Relaxed structures: I41/amd Sn(100) on R-3m Sb2Te3(0001)

6 cells of Sn(100) on 7 of Sb2Te3(0001), with [013] along [41-50]; the film is strained by +2.7% and −2.9% in the plane and +0.8% along its normal. The learned potential PET-MAD placed the film on the substrate, for up to three pairs of terminations. DFT then relaxed up to 6 Å on each side of the interface, with the rest of the substrate held and the rest of the film rigid, and the same atoms of each slab alone.

The strained slab of I41/amd Sn(100) alone (Sn48), relaxed in r2SCAN+rVV10:
48
Lattice="-2.141 11.1251 0 -8.5641 -7.4168 0 0 0 22.4" pbc="T T F"
Sn -7.014 -4.663 6.78
Sn -9.134 -2.145 6.782
Sn -6.085 -1.42 6.783
Sn -2.711 -0.909 6.781
Sn -8.208 1.095 6.782
Sn -4.873 1.519 6.781
Sn -1.784 2.332 6.782
Sn -10.367 3.524 6.783
Sn -6.993 4.036 6.782
Sn -3.944 4.76 6.783
Sn -6.067 7.276 6.782
Sn -2.732 7.699 6.781
Sn -7.023 -4.632 9.709
Sn -9.17 -2.172 9.709
Sn -6.049 -1.396 9.711
Sn -2.747 -0.936 9.709
Sn -8.195 1.065 9.711
Sn -4.882 1.548 9.709
Sn -1.772 2.301 9.711
Sn -10.332 3.548 9.711
Sn -7.029 4.009 9.709
Sn -3.908 4.784 9.711
Sn -6.054 7.246 9.711
Sn -2.741 7.729 9.709
Sn -7.206 -4.408 12.675
Sn -9.347 -1.936 12.675
Sn -5.869 -1.633 12.678
Sn -2.924 -0.7 12.675
Sn -8.01 0.84 12.678
Sn -5.065 1.773 12.675
Sn -1.587 2.076 12.678
Sn -10.151 3.312 12.678
Sn -7.206 4.245 12.675
Sn -3.728 4.548 12.678
Sn -5.869 7.02 12.678
Sn -2.924 7.953 12.675
Sn -6.989 -4.659 15.635
Sn -9.13 -2.187 15.635
Sn -6.078 -1.38 15.639
Sn -2.707 -0.951 15.635
Sn -8.219 1.092 15.639
Sn -4.848 1.521 15.635
Sn -1.796 2.328 15.639
Sn -10.36 3.564 15.639
Sn -6.989 3.993 15.635
Sn -3.937 4.8 15.639
Sn -6.078 7.273 15.639
Sn -2.707 7.702 15.635
